Relaxed structures from a DFT study of an N vacancy near the interface of pseudomorphic Al0.5Ga0.5N on GaN(0001)

They can include metastable forms and reference structures, such as a clean host or a free molecule. Learned potentials proposed many of the starting structures, and made any amorphous part.

A periodic cell (Al40Ga120N159, charge -2, net moment 1 μB), relaxed in r2SCAN:
319
Lattice="12.7344 0 0 0 11.0283 0 0 0 25.6158" pbc="T T T"
N 0 1.839 0.716
N 3.18 1.837 0.673
N 6.367 1.839 0.722
N 9.547 1.837 0.673
N 1.588 4.594 0.672
N 4.775 4.597 0.72
N 7.955 4.595 0.674
N 11.142 4.596 0.717
N 3.184 7.354 0.72
N 6.363 7.352 0.675
N 9.55 7.354 0.72
N 12.73 7.351 0.673
N 1.592 10.111 0.718
N 4.772 10.108 0.676
N 7.958 10.111 0.722
N 11.138 10.109 0.673
Ga 1.595 0.923 1.342
Ga 4.768 0.917 1.333
Ga 7.963 0.923 1.346
Ga 11.136 0.917 1.33
Ga 0.003 3.679 1.341
Ga 3.176 3.673 1.331
Ga 6.37 3.68 1.345
Ga 9.543 3.673 1.33
Ga 1.585 6.43 1.33
Ga 4.779 6.437 1.345
Ga 7.951 6.431 1.332
Ga 11.145 6.437 1.342
Ga 3.187 9.194 1.345
Ga 6.36 9.188 1.336
Ga 9.555 9.195 1.345
Ga 12.727 9.189 1.33
N 1.592 0.925 3.293
N 4.773 0.922 3.29
N 7.959 0.924 3.297
N 11.139 0.923 3.285
N 0 3.682 3.292
N 3.181 3.679 3.287
N 6.367 3.681 3.296
N 9.546 3.679 3.286
N 1.589 6.438 3.285
N 4.777 6.439 3.296
N 7.955 6.438 3.288
N 11.141 6.441 3.293
N 3.184 9.198 3.297
N 6.364 9.194 3.292
N 9.551 9.198 3.297
N 12.731 9.197 3.286
Ga 3.183 1.842 3.935
Ga 6.365 1.843 3.934
Ga 9.551 1.843 3.935
Ga 12.732 1.842 3.929
Ga 1.591 4.601 3.931
Ga 4.774 4.6 3.931
Ga 7.958 4.601 3.934
Ga 11.14 4.601 3.927
Ga -0.001 7.361 3.929
Ga 3.182 7.358 3.93
Ga 6.366 7.358 3.938
Ga 9.547 7.359 3.931
Ga 1.589 10.115 3.934
Ga 4.775 10.115 3.939
Ga 7.957 10.114 3.936
Ga 11.143 10.117 3.937
N -0.001 1.846 5.877
N 3.183 1.843 5.883
N 6.367 1.847 5.886
N 9.552 1.844 5.883
N 1.593 4.606 5.877
N 4.777 4.605 5.88
N 7.956 4.606 5.882
N 11.139 4.606 5.875
N -0.001 7.367 5.875
N 3.185 7.364 5.88
N 6.366 7.362 5.889
N 9.546 7.366 5.881
N 1.591 10.12 5.886
N 4.775 10.118 5.889
N 7.957 10.119 5.888
N 11.142 10.122 5.887
Ga 1.587 0.931 6.537
Ga 4.774 0.928 6.534
Ga 7.96 0.93 6.535
Ga 11.146 0.933 6.538
Ga 3.185 3.683 6.522
Ga 6.366 3.686 6.532
Ga 9.548 3.684 6.523
Ga 12.732 3.685 6.522
Ga 1.589 6.447 6.52
Ga 4.772 6.442 6.532
Ga 7.959 6.443 6.531
Ga 11.141 6.448 6.52
Ga 3.181 9.2 6.534
Ga 6.367 9.2 6.535
Ga 9.552 9.203 6.535
Ga 12.733 9.202 6.534
N 1.585 0.938 8.485
N 4.778 0.928 8.481
N 7.961 0.932 8.486
N 11.151 0.942 8.484
N 3.189 3.681 8.46
N 6.367 3.687 8.482
N 9.543 3.683 8.461
N 12.731 3.696 8.458
N 4.771 6.444 8.482
N 7.959 6.446 8.478
N 1.588 6.456 8.457
N 11.14 6.46 8.46
N 3.182 9.203 8.483
N 6.368 9.201 8.484
N 9.554 9.212 8.485
N 12.732 9.209 8.479
Ga 3.182 1.85 9.127
Ga 6.367 1.849 9.132
Ga 9.56 1.855 9.133
Ga 1.593 4.611 9.101
Ga 4.768 4.601 9.128
Ga 7.965 4.606 9.126
Ga 11.137 4.615 9.106
Ga -0.001 7.367 9.122
Ga 3.173 7.36 9.132
Ga 6.366 7.361 9.126
Ga 9.552 7.369 9.127
Ga 1.587 10.127 9.134
Ga 4.774 10.12 9.13
Ga 7.96 10.123 9.133
Ga 11.15 10.137 9.14
Ga 0.001 1.878 9.164
N 1.633 4.631 11.009
N 11.103 4.639 11.015
N 3.19 1.843 11.068
N 6.369 1.845 11.083
N 0.009 1.902 11.104
N 9.565 1.855 11.078
N 4.777 4.598 11.075
N 7.957 4.61 11.072
N 0 7.368 11.064
N 3.177 7.362 11.08
N 6.364 7.364 11.074
N 9.537 7.385 11.073
N 1.59 10.12 11.077
N 4.777 10.118 11.079
N 7.955 10.127 11.083
N 11.153 10.144 11.088
Ga 1.581 0.944 11.74
Ga 4.77 0.929 11.73
Ga 7.977 0.942 11.72
Ga 3.162 3.684 11.719
Ga 6.37 3.689 11.716
Ga 9.569 3.701 11.723
Ga 1.579 6.418 11.731
Ga 4.768 6.436 11.71
Ga 7.96 6.446 11.721
Ga 11.135 6.446 11.712
Ga 0.001 9.197 11.73
Ga 3.178 9.196 11.721
Ga 6.367 9.2 11.725
Ga 9.562 9.22 11.72
Ga 11.182 0.969 11.766
Ga 0.006 3.81 11.879
N 11.124 6.532 13.649
N 1.697 0.83 13.662
N 4.766 0.891 13.695
N 8.017 0.959 13.671
N 11.184 0.954 13.72
N 3.159 3.635 13.673
N 6.41 3.7 13.666
N 9.537 3.676 13.682
N 1.529 6.347 13.689
N 4.807 6.436 13.661
N 7.921 6.428 13.686
N 3.233 9.15 13.67
N 6.345 9.173 13.691
N 12.71 9.16 13.694
N 9.587 9.257 13.67
Al 1.403 4.379 14.219
Ga 11.298 4.59 14.185
Al 3.173 1.819 14.264
Ga 6.383 1.843 14.275
Al 9.608 1.865 14.271
Ga 4.758 4.578 14.268
Al 7.983 4.601 14.262
Ga 3.155 7.286 14.272
Al 6.358 7.347 14.264
Al 12.719 7.326 14.257
Ga 9.541 7.388 14.278
Ga 1.609 10.066 14.284
Al 4.772 10.093 14.266
Ga 7.967 10.133 14.279
Al 11.175 10.152 14.27
Ga 0.193 2.024 14.36
N 3.148 1.794 16.174
N 6.397 1.847 16.242
N 9.519 1.811 16.175
N 1.544 4.559 16.167
N 4.798 4.596 16.238
N 7.918 4.57 16.163
N 3.209 7.343 16.24
N 6.326 7.323 16.165
N 12.692 7.32 16.165
N 9.565 7.369 16.246
N 4.741 10.075 16.168
N 7.984 10.124 16.245
N 11.104 10.07 16.171
N 11.151 4.612 16.265
N 1.629 10.088 16.256
N 0.029 1.768 16.387
Al 1.6 0.878 16.831
Ga 4.766 0.905 16.797
Al 7.967 0.921 16.797
Ga 11.131 0.887 16.821
Al 12.72 3.636 16.755
Ga 3.152 3.657 16.782
Al 6.366 3.671 16.791
Ga 9.55 3.672 16.791
Ga 1.57 6.395 16.781
Al 4.771 6.416 16.793
Ga 7.948 6.419 16.797
Al 11.136 6.418 16.79
Al 3.188 9.162 16.797
Ga 6.358 9.176 16.799
Al 9.552 9.185 16.798
Ga 12.723 9.168 16.8
N 1.647 0.909 18.733
N 7.988 0.93 18.7
N 0.028 3.686 18.695
N 6.397 3.687 18.695
N 4.808 6.439 18.696
N 11.169 6.452 18.701
N 3.223 9.19 18.701
N 9.579 9.201 18.702
N 4.747 0.887 18.77
N 11.089 0.879 18.8
N 3.148 3.643 18.765
N 9.507 3.645 18.774
N 1.554 6.404 18.766
N 7.92 6.404 18.768
N 6.333 9.16 18.768
N 12.698 9.16 18.775
Ga 0.005 1.828 19.298
Al 3.184 1.824 19.333
Ga 6.372 1.833 19.326
Al 9.54 1.827 19.334
Al 1.577 4.578 19.313
Ga 4.774 4.585 19.32
Al 7.951 4.582 19.325
Ga 11.148 4.587 19.308
Ga 3.184 7.337 19.323
Al 6.358 7.338 19.326
Ga 9.553 7.346 19.325
Al 12.726 7.338 19.324
Ga 1.601 10.09 19.335
Al 4.769 10.095 19.327
Ga 7.963 10.106 19.327
Al 11.133 10.093 19.337
N 3.151 1.811 21.232
N 9.508 1.811 21.234
N 1.554 4.565 21.22
N 7.917 4.569 21.226
N 6.327 7.325 21.225
N 12.696 7.322 21.226
N 4.737 10.08 21.227
N 11.104 10.075 21.235
N 0.029 1.846 21.288
N 6.396 1.849 21.297
N 4.804 4.606 21.294
N 11.169 4.606 21.291
N 3.213 7.36 21.296
N 9.576 7.363 21.297
N 1.622 10.113 21.305
N 7.986 10.121 21.298
Ga 11.134 0.908 21.848
Al 0 3.668 21.846
Al 1.592 0.914 21.85
Ga 4.766 0.907 21.858
Al 7.959 0.915 21.861
Ga 3.171 3.665 21.853
Al 6.367 3.672 21.858
Ga 9.54 3.667 21.852
Ga 1.58 6.417 21.851
Al 4.776 6.427 21.857
Ga 7.946 6.421 21.855
Al 11.143 6.426 21.854
Al 3.186 9.182 21.86
Ga 6.356 9.178 21.856
Al 9.55 9.184 21.861
Ga 12.723 9.173 21.858
N 1.626 0.935 23.753
N 4.74 0.894 23.822
N 7.991 0.935 23.759
N 11.105 0.895 23.817
N 0.034 3.693 23.75
N 3.147 3.653 23.819
N 6.4 3.693 23.757
N 9.513 3.653 23.819
N 1.555 6.409 23.818
N 4.81 6.45 23.756
N 7.921 6.41 23.82
N 11.175 6.45 23.755
N 3.22 9.206 23.758
N 6.33 9.166 23.821
N 9.582 9.207 23.759
N 12.697 9.165 23.823
Ga 0.003 1.837 24.377
Al 3.178 1.833 24.389
Ga 6.37 1.837 24.385
Al 9.546 1.833 24.388
Al 1.586 4.589 24.387
Ga 4.777 4.594 24.383
Al 7.954 4.59 24.391
Ga 11.146 4.594 24.378
Al 6.362 7.347 24.392
Al 12.729 7.346 24.39
Ga 3.186 7.35 24.382
Ga 9.553 7.351 24.382
Ga 1.595 10.109 24.38
Al 4.771 10.104 24.393
Ga 7.961 10.108 24.385
Al 11.137 10.105 24.389

A periodic cell (Al40Ga120N159, charge -1), relaxed in r2SCAN:
319
Lattice="12.7344 0 0 0 11.0283 0 0 0 25.6158" pbc="T T T"
N 0 1.84 0.722
N 3.18 1.838 0.679
N 6.366 1.84 0.725
N 9.547 1.838 0.676
N 1.588 4.595 0.677
N 4.774 4.597 0.724
N 7.954 4.595 0.677
N 11.142 4.597 0.722
N 3.183 7.354 0.725
N 6.362 7.352 0.678
N 9.55 7.355 0.723
N 12.731 7.353 0.678
N 1.592 10.112 0.724
N 4.771 10.109 0.681
N 7.958 10.112 0.723
N 11.139 10.11 0.675
Ga 1.594 0.924 1.349
Ga 4.766 0.918 1.338
Ga 7.961 0.924 1.347
Ga 11.136 0.917 1.333
Ga 0.003 3.68 1.347
Ga 3.175 3.674 1.336
Ga 6.368 3.681 1.348
Ga 9.543 3.674 1.333
Ga 1.584 6.431 1.335
Ga 4.777 6.438 1.349
Ga 7.95 6.432 1.333
Ga 11.145 6.438 1.346
Ga 6.359 9.189 1.337
Ga 9.554 9.197 1.346
Ga 12.726 9.19 1.335
Ga 3.185 9.194 1.351
N 1.585 0.927 3.303
N 4.763 0.924 3.297
N 7.951 0.926 3.3
N 11.134 0.924 3.29
N 3.171 3.68 3.295
N 6.356 3.683 3.301
N 9.538 3.681 3.291
N 12.727 3.683 3.3
N 1.582 6.438 3.293
N 4.766 6.44 3.303
N 7.946 6.44 3.29
N 11.136 6.443 3.3
N 3.175 9.197 3.305
N 6.356 9.196 3.295
N 9.545 9.201 3.299
N 12.725 9.198 3.294
Ga 3.173 1.846 3.944
Ga 6.356 1.844 3.934
Ga 9.544 1.842 3.933
Ga 12.725 1.844 3.934
Ga 1.583 4.602 3.938
Ga 4.761 4.601 3.937
Ga 7.947 4.603 3.93
Ga 11.132 4.602 3.929
Ga 3.172 7.358 3.938
Ga 6.357 7.36 3.937
Ga 9.539 7.362 3.927
Ga 12.729 7.362 3.935
Ga 1.582 10.118 3.94
Ga 4.766 10.116 3.94
Ga 7.949 10.116 3.933
Ga 11.136 10.119 3.938
N 6.351 1.848 5.889
N 9.539 1.843 5.884
N 3.166 1.85 5.9
N 12.72 1.851 5.887
N 1.575 4.606 5.889
N 4.753 4.605 5.893
N 7.936 4.609 5.881
N 11.123 4.609 5.883
N 3.165 7.362 5.894
N 6.348 7.364 5.891
N 9.53 7.371 5.879
N 12.727 7.368 5.886
N 1.578 10.126 5.897
N 4.759 10.12 5.895
N 7.943 10.121 5.888
N 11.132 10.125 5.892
Ga 1.57 0.935 6.546
Ga 4.759 0.93 6.534
Ga 7.944 0.931 6.529
Ga 11.134 0.935 6.54
Ga 3.16 3.689 6.543
Ga 6.346 3.687 6.528
Ga 9.526 3.684 6.51
Ga 12.716 3.688 6.528
Ga 1.575 6.44 6.538
Ga 4.756 6.444 6.533
Ga 7.943 6.447 6.523
Ga 11.126 6.456 6.51
Ga 3.166 9.2 6.537
Ga 6.352 9.202 6.531
Ga 9.538 9.208 6.529
Ga 12.721 9.204 6.535
N 9.507 3.682 8.449
N 1.56 0.945 8.504
N 4.755 0.93 8.486
N 7.94 0.934 8.482
N 11.138 0.946 8.493
N 3.146 3.692 8.497
N 6.335 3.689 8.48
N 12.699 3.7 8.474
N 1.569 6.436 8.492
N 4.751 6.446 8.488
N 7.938 6.452 8.473
N 11.12 6.476 8.452
N 3.162 9.2 8.492
N 6.35 9.204 8.483
N 9.537 9.22 8.482
N 12.718 9.21 8.485
Ga 3.163 1.851 9.134
Ga 6.348 1.851 9.125
Ga 9.538 1.855 9.121
Ga 4.743 4.606 9.127
Ga 7.932 4.611 9.109
Ga 11.091 4.629 9.064
Ga 3.154 7.359 9.136
Ga 6.347 7.365 9.12
Ga 9.529 7.379 9.113
Ga 12.716 7.37 9.12
Ga 1.571 10.13 9.134
Ga 4.756 10.12 9.127
Ga 7.941 10.127 9.125
Ga 11.133 10.138 9.135
Ga 12.711 1.888 9.176
Ga 1.543 4.599 9.159
N 11.014 4.676 10.964
N 3.175 1.845 11.079
N 6.351 1.847 11.08
N 9.547 1.854 11.069
N 12.719 1.929 11.142
N 1.524 4.583 11.122
N 4.736 4.601 11.079
N 7.91 4.618 11.056
N 3.149 7.349 11.093
N 6.343 7.366 11.071
N 9.51 7.402 11.063
N 12.722 7.369 11.07
N 1.575 10.129 11.083
N 4.76 10.114 11.079
N 7.939 10.13 11.079
N 11.143 10.15 11.088
Ga 1.571 0.947 11.739
Ga 4.761 0.923 11.727
Ga 7.958 0.941 11.711
Ga 3.142 3.677 11.728
Ga 6.338 3.688 11.708
Ga 9.505 3.699 11.687
Ga 1.555 6.414 11.747
Ga 4.754 6.439 11.712
Ga 7.939 6.451 11.709
Ga 11.102 6.476 11.68
Ga 3.164 9.194 11.72
Ga 6.355 9.2 11.721
Ga 9.545 9.231 11.714
Ga 12.724 9.203 11.727
Ga 11.158 0.968 11.77
Ga 12.553 3.814 11.861
N 11.142 6.521 13.629
N 1.709 0.848 13.665
N 4.778 0.881 13.692
N 8.02 0.947 13.662
N 11.201 0.968 13.723
N 3.21 3.627 13.686
N 6.413 3.693 13.658
N 9.493 3.66 13.651
N 1.533 6.309 13.714
N 4.812 6.438 13.664
N 7.926 6.428 13.675
N 3.23 9.151 13.67
N 6.35 9.17 13.686
N 12.72 9.158 13.691
N 9.6 9.253 13.663
Ga 11.229 4.575 14.028
Al 3.21 1.807 14.274
Ga 6.395 1.837 14.274
Al 9.602 1.854 14.257
Al 1.597 4.414 14.327
Ga 4.798 4.585 14.279
Al 7.973 4.603 14.254
Ga 3.169 7.293 14.283
Al 12.729 7.328 14.258
Al 6.369 7.35 14.263
Ga 9.549 7.384 14.267
Ga 1.613 10.072 14.288
Al 4.782 10.086 14.267
Ga 7.973 10.125 14.276
Al 11.185 10.155 14.267
Ga 0.245 2.026 14.359
N 11.234 4.58 16.113
N 3.173 1.796 16.177
N 6.417 1.845 16.237
N 9.539 1.807 16.158
N 1.599 4.569 16.214
N 4.83 4.597 16.243
N 7.949 4.569 16.152
N 3.23 7.348 16.242
N 6.346 7.322 16.161
N 12.72 7.32 16.156
N 9.593 7.357 16.229
N 4.758 10.073 16.166
N 8.003 10.118 16.239
N 11.124 10.072 16.163
N 0.058 1.786 16.347
N 1.644 10.094 16.253
Ga 9.596 3.67 16.746
Al 11.169 6.397 16.745
Al 1.624 0.881 16.833
Ga 4.791 0.899 16.805
Al 7.987 0.917 16.794
Ga 11.155 0.892 16.805
Al 0.031 3.637 16.772
Ga 3.207 3.647 16.821
Al 6.399 3.668 16.796
Ga 1.598 6.416 16.807
Al 4.795 6.419 16.801
Ga 7.968 6.418 16.794
Ga 0.004 9.169 16.802
Al 3.207 9.168 16.803
Ga 6.377 9.175 16.802
Al 9.573 9.179 16.792
N 1.659 0.913 18.727
N 8.01 0.929 18.693
N 0.046 3.687 18.688
N 6.421 3.685 18.694
N 9.543 3.652 18.732
N 4.826 6.44 18.698
N 11.19 6.43 18.66
N 3.238 9.193 18.701
N 9.599 9.196 18.692
N 4.765 0.886 18.771
N 11.115 0.882 18.779
N 3.173 3.64 18.781
N 1.573 6.407 18.773
N 7.94 6.404 18.759
N 6.351 9.16 18.766
N 12.713 9.156 18.768
Ga 0.021 1.828 19.311
Al 3.201 1.819 19.344
Ga 6.393 1.831 19.33
Al 9.563 1.831 19.319
Al 1.599 4.579 19.322
Ga 4.803 4.587 19.334
Al 7.978 4.581 19.315
Ga 11.167 4.585 19.319
Al 0.002 7.332 19.32
Ga 3.204 7.341 19.335
Al 6.378 7.338 19.329
Ga 9.577 7.339 19.313
Ga 1.614 10.09 19.339
Al 4.787 10.093 19.333
Ga 7.983 10.103 19.326
Al 11.149 10.094 19.331
N 3.163 1.808 21.236
N 9.523 1.815 21.219
N 1.567 4.564 21.222
N 7.936 4.566 21.215
N 6.342 7.323 21.224
N 12.703 7.32 21.219
N 4.75 10.079 21.229
N 11.116 10.078 21.227
N 0.042 1.847 21.289
N 6.41 1.849 21.296
N 4.819 4.606 21.298
N 11.183 4.606 21.289
N 3.225 7.36 21.3
N 9.593 7.36 21.285
N 1.632 10.113 21.303
N 8 10.12 21.293
Al 1.603 0.912 21.858
Ga 4.779 0.905 21.865
Al 7.974 0.916 21.859
Ga 11.143 0.908 21.851
Al 0.013 3.668 21.855
Ga 3.185 3.664 21.86
Al 6.384 3.672 21.859
Ga 9.553 3.665 21.857
Ga 1.589 6.418 21.856
Al 4.79 6.428 21.863
Ga 7.962 6.419 21.853
Al 11.154 6.426 21.859
Al 3.197 9.183 21.866
Ga 6.369 9.177 21.86
Al 9.564 9.183 21.858
Ga 12.732 9.173 21.859
N 1.631 0.935 23.758
N 4.747 0.895 23.825
N 8 0.936 23.757
N 11.111 0.896 23.817
N 0.04 3.693 23.754
N 3.153 3.653 23.822
N 6.409 3.693 23.757
N 9.52 3.653 23.819
N 1.56 6.41 23.82
N 7.929 6.409 23.817
N 11.182 6.45 23.756
N 4.816 6.45 23.76
N 3.225 9.207 23.762
N 6.337 9.167 23.822
N 9.59 9.206 23.756
N 12.703 9.165 23.822
Ga 0.008 1.837 24.383
Al 3.184 1.833 24.395
Ga 6.377 1.838 24.387
Al 9.552 1.833 24.392
Al 1.591 4.59 24.393
Ga 4.784 4.594 24.387
Al 7.96 4.591 24.394
Ga 11.152 4.594 24.385
Al 0 7.347 24.395
Al 6.368 7.347 24.395
Ga 3.191 7.351 24.388
Ga 9.559 7.351 24.385
Ga 1.6 10.108 24.387
Al 4.776 10.104 24.398
Ga 7.968 10.109 24.386
Al 11.143 10.105 24.391

A periodic cell (Al40Ga120N159, charge -1), relaxed in r2SCAN:
319
Lattice="12.7344 0 0 0 11.0283 0 0 0 25.6158" pbc="T T T"
N 0.001 1.839 0.723
N 3.181 1.838 0.678
N 6.368 1.84 0.725
N 9.547 1.838 0.678
N 1.589 4.594 0.677
N 4.777 4.596 0.725
N 7.956 4.595 0.679
N 11.143 4.596 0.722
N 3.185 7.353 0.725
N 6.364 7.351 0.682
N 9.551 7.353 0.724
N 12.732 7.351 0.676
N 1.593 10.11 0.725
N 4.773 10.109 0.679
N 7.959 10.111 0.725
N 11.139 10.108 0.679
Ga 1.597 0.922 1.347
Ga 4.77 0.916 1.336
Ga 7.963 0.922 1.348
Ga 11.136 0.916 1.335
Ga 0.004 3.679 1.347
Ga 3.178 3.673 1.336
Ga 9.544 3.674 1.335
Ga 1.585 6.429 1.336
Ga 7.953 6.429 1.339
Ga 11.147 6.436 1.348
Ga 3.189 9.192 1.348
Ga 6.361 9.187 1.338
Ga 9.554 9.191 1.348
Ga 12.728 9.185 1.334
Ga 6.372 3.679 1.35
Ga 4.78 6.435 1.351
N 1.595 0.911 3.3
N 4.775 0.91 3.294
N 7.96 0.912 3.301
N 11.139 0.909 3.293
N 0.002 3.669 3.3
N 3.183 3.669 3.293
N 6.37 3.67 3.305
N 9.548 3.669 3.293
N 1.59 6.423 3.294
N 4.778 6.425 3.305
N 7.957 6.423 3.298
N 11.145 6.425 3.301
N 3.188 9.18 3.301
N 6.365 9.181 3.296
N 9.55 9.18 3.301
N 12.732 9.177 3.291
Ga -0.001 1.828 3.93
Ga 3.187 1.832 3.935
Ga 6.367 1.83 3.937
Ga 9.55 1.833 3.935
Ga 1.593 4.586 3.938
Ga 4.775 4.585 3.939
Ga 7.961 4.586 3.943
Ga 11.142 4.585 3.934
Ga 0.001 7.34 3.941
Ga 3.182 7.34 3.938
Ga 6.369 7.343 3.941
Ga 9.551 7.34 3.938
Ga 1.592 10.096 3.928
Ga 4.777 10.101 3.938
Ga 7.959 10.1 3.935
Ga 11.143 10.097 3.931
N 0.001 1.818 5.883
N 3.19 1.827 5.886
N 6.369 1.825 5.892
N 9.548 1.828 5.886
N 1.593 4.577 5.89
N 4.776 4.578 5.896
N 7.963 4.578 5.898
N 11.144 4.577 5.887
N 0.001 7.329 5.896
N 3.183 7.33 5.894
N 6.369 7.336 5.896
N 9.554 7.33 5.894
N 1.594 10.085 5.879
N 4.777 10.094 5.891
N 7.96 10.094 5.89
N 11.142 10.085 5.881
Ga 1.601 0.896 6.51
Ga 4.778 0.905 6.531
Ga 7.96 0.904 6.531
Ga 11.136 0.897 6.511
Ga 0 3.657 6.528
Ga 3.182 3.662 6.539
Ga 6.369 3.662 6.539
Ga 9.558 3.663 6.542
Ga 1.592 6.409 6.541
Ga 4.777 6.415 6.536
Ga 7.96 6.415 6.538
Ga 11.144 6.407 6.544
Ga 0.001 9.17 6.524
Ga 3.185 9.17 6.528
Ga 6.369 9.175 6.532
Ga 9.551 9.169 6.529
N 11.124 0.883 8.45
N 1.615 0.881 8.451
N 4.781 0.9 8.482
N 7.96 0.901 8.485
N 0.002 3.638 8.475
N 3.177 3.66 8.493
N 6.371 3.66 8.495
N 9.565 3.662 8.496
N 1.59 6.396 8.496
N 4.779 6.409 8.491
N 7.959 6.409 8.489
N 11.146 6.392 8.501
N 0.001 9.162 8.473
N 3.19 9.159 8.48
N 6.37 9.17 8.485
N 9.548 9.159 8.481
Ga 0.001 1.78 9.065
Ga 3.185 1.819 9.118
Ga 6.37 1.819 9.129
Ga 9.556 1.821 9.123
Ga 4.771 4.571 9.139
Ga 7.972 4.573 9.141
Ga 0.001 7.327 9.129
Ga 3.181 7.322 9.128
Ga 6.371 7.332 9.127
Ga 9.554 7.322 9.131
Ga 1.595 10.079 9.113
Ga 4.777 10.09 9.121
Ga 7.962 10.09 9.125
Ga 11.142 10.082 9.112
Ga 1.572 4.555 9.159
Ga 11.17 4.551 9.175
N 0.003 1.69 10.964
N 3.189 1.825 11.068
N 6.369 1.825 11.082
N 9.557 1.829 11.07
N 1.552 4.544 11.121
N 11.207 4.532 11.141
N 4.767 4.57 11.097
N 7.981 4.575 11.094
N 0.002 7.329 11.074
N 3.18 7.316 11.08
N 6.371 7.338 11.08
N 9.553 7.317 11.08
N 1.602 10.055 11.062
N 4.779 10.096 11.074
N 7.959 10.095 11.08
N 11.135 10.062 11.059
Ga 1.605 0.868 11.68
Ga 4.774 0.91 11.72
Ga 7.971 0.915 11.713
Ga 11.136 0.873 11.69
Ga 3.155 3.66 11.747
Ga 6.377 3.666 11.721
Ga 1.577 6.399 11.726
Ga 4.777 6.415 11.716
Ga 7.962 6.415 11.73
Ga 11.155 6.396 11.736
Ga 3.191 9.161 11.709
Ga 6.368 9.18 11.722
Ga 9.551 9.161 11.713
Ga 12.732 9.165 11.716
Ga 9.592 3.665 11.772
Ga 0.027 3.454 11.858
N 1.67 0.89 13.629
N 4.749 0.927 13.685
N 11.092 0.886 13.654
N 7.997 0.97 13.663
N 3.065 3.692 13.713
N 6.402 3.716 13.673
N 9.605 3.702 13.724
N 7.921 6.428 13.694
N 1.567 6.477 13.684
N 4.808 6.456 13.667
N 11.139 6.559 13.662
N 3.233 9.212 13.659
N 6.337 9.187 13.688
N 9.565 9.236 13.663
N 12.706 9.193 13.68
Ga 0.022 1.931 14.029
Al 3.166 1.855 14.256
Ga 6.374 1.861 14.279
Al 9.581 1.878 14.26
Ga 4.748 4.603 14.282
Al 8.005 4.608 14.273
Al 1.448 4.689 14.327
Ga 3.194 7.369 14.28
Al 6.366 7.361 14.27
Ga 9.533 7.384 14.287
Al 12.72 7.382 14.27
Ga 1.599 10.108 14.271
Al 4.776 10.13 14.262
Ga 7.96 10.142 14.275
Al 11.141 10.124 14.257
Ga 11.425 4.711 14.362
N 0.032 1.928 16.114
N 3.154 1.844 16.154
N 9.514 1.847 16.16
N 6.394 1.878 16.241
N 1.575 4.614 16.214
N 4.802 4.634 16.241
N 7.915 4.601 16.169
N 3.211 7.397 16.244
N 6.328 7.355 16.167
N 12.692 7.363 16.175
N 4.74 10.113 16.16
N 11.108 10.12 16.157
N 1.617 10.152 16.233
N 7.981 10.155 16.238
N 11.125 4.673 16.348
N 9.564 7.409 16.252
Al 1.574 0.967 16.746
Ga 11.157 0.966 16.748
Ga 4.763 0.938 16.798
Al 7.965 0.949 16.796
Ga 3.176 3.693 16.806
Al 6.368 3.702 16.797
Ga 9.532 3.702 16.808
Al 12.717 3.725 16.772
Ga 1.577 6.468 16.82
Al 4.774 6.457 16.802
Ga 7.947 6.451 16.808
Al 11.126 6.481 16.833
Al 3.183 9.221 16.798
Ga 6.356 9.208 16.801
Al 9.55 9.23 16.8
Ga 12.722 9.216 16.8
N 11.116 0.93 18.734
N 1.614 0.969 18.661
N 7.989 0.96 18.695
N 0.032 3.714 18.688
N 6.396 3.718 18.697
N 4.805 6.473 18.7
N 11.171 6.497 18.727
N 3.215 9.234 18.695
N 9.58 9.24 18.698
N 4.738 0.92 18.763
N 3.152 3.676 18.772
N 9.503 3.674 18.782
N 1.554 6.443 18.78
N 7.921 6.436 18.774
N 6.331 9.191 18.766
N 12.7 9.199 18.766
Ga 0.003 1.869 19.32
Al 3.17 1.853 19.319
Ga 6.37 1.863 19.328
Al 9.548 1.855 19.321
Al 1.581 4.611 19.322
Ga 4.778 4.617 19.334
Al 7.949 4.611 19.336
Ga 11.144 4.621 19.312
Ga 3.187 7.38 19.334
Al 6.358 7.369 19.333
Ga 9.549 7.387 19.34
Al 12.727 7.381 19.343
Ga 1.594 10.146 19.317
Al 4.768 10.127 19.329
Ga 7.961 10.137 19.33
Al 11.137 10.139 19.319
N 3.142 1.829 21.218
N 9.514 1.828 21.221
N 1.553 4.59 21.222
N 7.917 4.591 21.231
N 6.327 7.347 21.228
N 12.698 7.352 21.235
N 4.737 10.104 21.225
N 11.104 10.108 21.218
N 0.029 1.871 21.29
N 6.395 1.871 21.295
N 4.803 4.628 21.299
N 11.171 4.629 21.29
N 3.213 7.387 21.299
N 9.575 7.389 21.304
N 1.621 10.147 21.288
N 7.986 10.143 21.296
Al 1.592 0.937 21.86
Ga 4.762 0.929 21.857
Al 7.961 0.936 21.86
Ga 11.132 0.93 21.859
Al -0.001 3.694 21.855
Ga 3.169 3.684 21.855
Al 6.367 3.692 21.864
Ga 9.541 3.685 21.853
Ga 1.581 6.442 21.86
Al 4.776 6.45 21.865
Ga 7.946 6.443 21.864
Al 11.143 6.45 21.858
Al 3.184 9.209 21.86
Ga 6.355 9.2 21.862
Al 9.553 9.211 21.862
Ga 12.723 9.206 21.858
N 1.626 0.948 23.757
N 4.739 0.907 23.82
N 7.993 0.949 23.758
N 11.107 0.908 23.821
N 0.034 3.705 23.755
N 3.147 3.663 23.82
N 6.4 3.705 23.761
N 9.514 3.663 23.819
N 1.556 6.421 23.822
N 7.922 6.421 23.825
N 4.809 6.462 23.761
N 11.176 6.462 23.757
N 3.217 9.22 23.758
N 6.331 9.178 23.823
N 9.585 9.221 23.759
N 12.698 9.181 23.821
Ga 0.003 1.85 24.386
Al 3.179 1.844 24.395
Ga 6.37 1.848 24.387
Al 9.546 1.844 24.394
Al 1.587 4.6 24.394
Ga 4.777 4.605 24.388
Al 7.955 4.6 24.395
Ga 11.145 4.605 24.384
Ga 3.186 7.363 24.388
Al 6.362 7.357 24.399
Ga 9.554 7.363 24.387
Al 12.729 7.358 24.392
Ga 1.595 10.12 24.387
Al 4.77 10.115 24.395
Ga 7.962 10.12 24.388
Al 11.138 10.116 24.396
